Relaxed crystal structures

CsTa3O6(SeO3)2 (P-3m1), relaxed in HSE06:
{"group": "P-3m1", "cell": {"a": 5.54, "c": 10.872}, "sites": [["Cs", "1a", 0, 0, 0], ["Ta", "1b", 0, 0, 0.5], ["Ta", "2d", "1/3", "2/3", 0.3058], ["Se", "2d", "1/3", "2/3", 0.7458], ["O", "6i", 0.1659, 0.8341, 0.3939], ["O", "6i", 0.492, 0.508, 0.8166]]}

Sr2YTaO6 (R-3), relaxed in HSE06:
{"group": "R-3", "cell": {"a": 5.87, "c": 14.186}, "sites": [["Sr", "6c", 0, 0, 0.2454], ["Ta", "3a", 0, 0, 0], ["Y", "3b", 0, 0, 0.5], ["O", "18f", 0.0808, 0.3091, 0.0805]]}

Sr2LaTaO6 (R-3), relaxed in HSE06:
{"group": "R-3", "cell": {"a": 6.051, "c": 14.374}, "sites": [["Sr", "6c", 0, 0, 0.2644], ["La", "3a", 0, 0, 0], ["Ta", "3b", 0, 0, 0.5], ["O", "18f", 0.0424, 0.4295, 0.2478]]}

SrTaBO5 (C2/c), relaxed in HSE06:
{"group": "C2/c", "cell": {"a": 6.568, "b": 8.605, "c": 7.252, "beta": 114.64}, "sites": [["Sr", "4e", 0, 0.1595, 0.25], ["Ta", "4b", 0.5, 0, 0.5], ["B", "4e", 0, 0.1864, 0.75], ["O", "4e", 0.5, 0.071, 0.75], ["O", "8f", 0.1848, 0.0812, 0.8897], ["O", "8f", 0.4157, 0.2129, 0.3741]]}

BaSr2Ta2O8 (R-3m), relaxed in HSE06:
{"group": "R-3m", "cell": {"a": 6.01, "c": 20.319}, "sites": [["Ba", "3a", 0, 0, 0], ["Sr", "6c", 0, 0, 0.1955], ["Ta", "6c", 0, 0, 0.4064], ["O", "6c", 0, 0, 0.3159], ["O", "18h", 0.1673, 0.8327, 0.563]]}

KSrTaO4 (P3m1), relaxed in HSE06:
{"group": "P3m1", "cell": {"a": 6.295, "c": 7.57}, "sites": [["Sr", "1a", 0, 0, 0], ["K", "1a", 0, 0, 0.4969], ["Sr", "1b", "1/3", "2/3", 0.8365], ["K", "1c", "2/3", "1/3", 0.1471], ["Ta", "1b", "1/3", "2/3", 0.2889], ["Ta", "1c", "2/3", "1/3", 0.7034], ["O", "1b", "1/3", "2/3", 0.535], ["O", "1c", "2/3", "1/3", 0.4658], ["O", "3d", 0.1812, 0.8188, 0.1835], ["O", "3d", 0.8247, 0.1753, 0.7967]]}

KSrTaO4 (P1), relaxed in HSE06:
{"group": "P1", "cell": {"a": 6.253, "b": 6.314, "c": 7.486, "alpha": 89.77, "beta": 81.9, "gamma": 120.83}, "sites": [["Sr", "1a", 0, 0, 0], ["K", "1a", -0.1473, -0.0652, 0.451], ["Sr", "1a", 0.3665, 0.663, 0.856], ["K", "1a", 0.6064, 0.3278, 0.202], ["Ta", "1a", 0.2408, 0.6362, 0.3079], ["Ta", "1a", 0.7505, 0.3672, 0.7259], ["O", "1a", 0.3367, 0.6443, 0.5345], ["O", "1a", 0.8404, 0.464, 0.4808], ["O", "1a", 0.1816, 0.8774, 0.2246], ["O", "1a", 0.0861, 0.3503, 0.1827], ["O", "1a", 0.561, 0.7607, 0.1629], ["O", "1a", 0.7638, 0.0864, 0.7808], ["O", "1a", 0.9513, 0.6212, 0.8575], ["O", "1a", 0.4291, 0.3004, 0.8148]]}

Sr2LuTaO6 (C2/m), relaxed in HSE06:
{"group": "C2/m", "cell": {"a": 9.991, "b": 5.809, "c": 5.826, "beta": 125.17}, "sites": [["Sr", "4i", 0.2487, 0, 0.7372], ["Lu", "2a", 0, 0, 0], ["Ta", "2d", 0, 0.5, 0.5], ["O", "4i", 0.2642, 0, 0.181], ["O", "8j", 0.0458, 0.2606, 0.31]]}

SrAlTaO5 (C2/c), relaxed in HSE06:
{"group": "C2/c", "cell": {"a": 7.288, "b": 8.237, "c": 7.881, "beta": 118.6}, "sites": [["Sr", "4e", 0, 0.1806, 0.25], ["Al", "4b", 0.5, 0, 0.5], ["Ta", "4e", 0, 0.2376, 0.75], ["O", "4e", 0.5, -0.0088, 0.75], ["O", "8f", 0.2134, 0.0919, 0.8885], ["O", "8f", 0.3997, 0.2066, 0.4319]]}

SrAlTaO5 (Cmme), relaxed in HSE06:
{"group": "Cmme", "cell": {"a": 9.301, "b": 9.445, "c": 5.687}, "sites": [["Sr", "4e", 0.25, 0.25, 0], ["Al", "4b", 0.25, 0, 0.5], ["Ta", "4g", 0, 0.25, 0.4381], ["O", "4g", 0, 0.25, 0.7555], ["O", "16o", 0.1429, 0.1119, 0.3268]]}
